Relaxed structures from a DFT study of the fcc Rh(111) / 6 atomic planes of rock-salt TiN(001) / fcc Rh(111) junction

They can include metastable forms and reference structures, such as a clean host or a free molecule. Learned potentials proposed many of the starting structures, and made any amorphous part.

One of the parted halves (Rh80), relaxed in r2SCAN with the first 32 atoms held:
80
Lattice="9.6145 0 0 2.9341 10.3556 0 0 0 46" pbc="T T F"
Rh 3.296 0.174 36.808
Rh 5.883 0.821 36.808
Rh 8.47 1.468 36.808
Rh 1.443 2.116 36.808
Rh 4.03 2.763 36.808
Rh 6.617 3.41 36.808
Rh 9.204 4.057 36.808
Rh 2.176 4.704 36.808
Rh 4.763 5.352 36.808
Rh 7.35 5.999 36.808
Rh 9.937 6.646 36.808
Rh 2.91 7.293 36.808
Rh 5.497 7.941 36.808
Rh 8.084 8.588 36.808
Rh 10.671 9.235 36.808
Rh 3.643 9.882 36.808
Rh 1.813 0.61 39.006
Rh 4.4 1.257 39.006
Rh 6.987 1.905 39.006
Rh 9.574 2.552 39.006
Rh 2.547 3.199 39.006
Rh 5.134 3.846 39.006
Rh 7.721 4.493 39.006
Rh 10.308 5.141 39.006
Rh 3.28 5.788 39.006
Rh 5.867 6.435 39.006
Rh 8.454 7.082 39.006
Rh 11.041 7.73 39.006
Rh 4.014 8.377 39.006
Rh 6.601 9.024 39.006
Rh 9.188 9.671 39.006
Rh 11.775 10.318 39.006
Rh 3.304 0.161 30.274
Rh 5.891 0.808 30.273
Rh 8.478 1.455 30.273
Rh 1.451 2.103 30.274
Rh 4.037 2.75 30.274
Rh 6.625 3.397 30.273
Rh 9.212 4.044 30.274
Rh 2.184 4.69 30.274
Rh 4.772 5.338 30.273
Rh 7.358 5.986 30.273
Rh 9.945 6.632 30.273
Rh 2.917 7.28 30.273
Rh 5.505 7.927 30.273
Rh 8.091 8.575 30.273
Rh 10.679 9.222 30.272
Rh 3.651 9.87 30.272
Rh 1.821 0.596 32.429
Rh 4.408 1.244 32.427
Rh 6.995 1.891 32.429
Rh 9.582 2.538 32.429
Rh 2.555 3.185 32.428
Rh 5.142 3.832 32.43
Rh 7.729 4.48 32.428
Rh 10.315 5.127 32.429
Rh 3.288 5.775 32.428
Rh 5.875 6.421 32.427
Rh 8.462 7.069 32.429
Rh 11.049 7.716 32.428
Rh 4.021 8.363 32.429
Rh 6.608 9.011 32.428
Rh 9.195 9.657 32.429
Rh 11.782 10.305 32.427
Rh 7.365 0.385 34.621
Rh 0.338 1.033 34.621
Rh 2.924 1.68 34.621
Rh 5.512 2.327 34.622
Rh 8.099 2.974 34.621
Rh 1.071 3.622 34.621
Rh 3.659 4.269 34.622
Rh 6.245 4.916 34.621
Rh 8.832 5.563 34.621
Rh 1.805 6.211 34.622
Rh 4.392 6.858 34.621
Rh 6.979 7.505 34.621
Rh 9.566 8.152 34.621
Rh 2.539 8.799 34.621
Rh 5.126 9.447 34.622
Rh 7.712 10.093 34.621

One of the parted halves (Rh80, net moment 12.9 μB), relaxed in r2SCAN with the first 32 atoms held:
80
Lattice="9.6145 0 0 2.9341 10.3556 0 0 0 46" pbc="T T F"
Rh 3.296 0.174 36.808
Rh 5.883 0.821 36.808
Rh 8.47 1.468 36.808
Rh 1.443 2.116 36.808
Rh 4.03 2.763 36.808
Rh 6.617 3.41 36.808
Rh 9.204 4.057 36.808
Rh 2.176 4.704 36.808
Rh 4.763 5.352 36.808
Rh 7.35 5.999 36.808
Rh 9.937 6.646 36.808
Rh 2.91 7.293 36.808
Rh 5.497 7.941 36.808
Rh 8.084 8.588 36.808
Rh 10.671 9.235 36.808
Rh 3.643 9.882 36.808
Rh 1.813 0.61 39.006
Rh 4.4 1.257 39.006
Rh 6.987 1.905 39.006
Rh 9.574 2.552 39.006
Rh 2.547 3.199 39.006
Rh 5.134 3.846 39.006
Rh 7.721 4.493 39.006
Rh 10.308 5.141 39.006
Rh 3.28 5.788 39.006
Rh 5.867 6.435 39.006
Rh 8.454 7.082 39.006
Rh 11.041 7.73 39.006
Rh 4.014 8.377 39.006
Rh 6.601 9.024 39.006
Rh 9.188 9.671 39.006
Rh 11.775 10.318 39.006
Rh 3.305 0.161 30.271
Rh 5.892 0.808 30.271
Rh 8.479 1.455 30.271
Rh 1.451 2.102 30.272
Rh 4.038 2.75 30.271
Rh 6.626 3.397 30.271
Rh 9.213 4.044 30.271
Rh 2.185 4.691 30.271
Rh 4.772 5.338 30.271
Rh 7.359 5.986 30.271
Rh 9.946 6.633 30.271
Rh 2.918 7.28 30.271
Rh 5.506 7.927 30.271
Rh 8.092 8.575 30.271
Rh 10.679 9.222 30.271
Rh 3.652 9.869 30.271
Rh 1.822 0.596 32.429
Rh 4.409 1.243 32.429
Rh 6.996 1.89 32.429
Rh 9.583 2.538 32.429
Rh 2.555 3.185 32.429
Rh 5.142 3.832 32.429
Rh 7.729 4.48 32.429
Rh 10.316 5.127 32.429
Rh 3.289 5.774 32.429
Rh 5.876 6.421 32.428
Rh 8.463 7.069 32.429
Rh 11.05 7.716 32.429
Rh 4.022 8.363 32.429
Rh 6.609 9.01 32.428
Rh 9.196 9.657 32.429
Rh 11.783 10.304 32.428
Rh 7.366 0.385 34.62
Rh 0.339 1.032 34.62
Rh 2.925 1.679 34.62
Rh 5.513 2.327 34.621
Rh 8.1 2.974 34.62
Rh 1.072 3.621 34.62
Rh 3.659 4.268 34.62
Rh 6.246 4.916 34.62
Rh 8.833 5.563 34.62
Rh 1.806 6.21 34.621
Rh 4.393 6.857 34.62
Rh 6.98 7.505 34.62
Rh 9.567 8.152 34.62
Rh 2.539 8.799 34.62
Rh 5.126 9.446 34.62
Rh 7.713 10.093 34.62
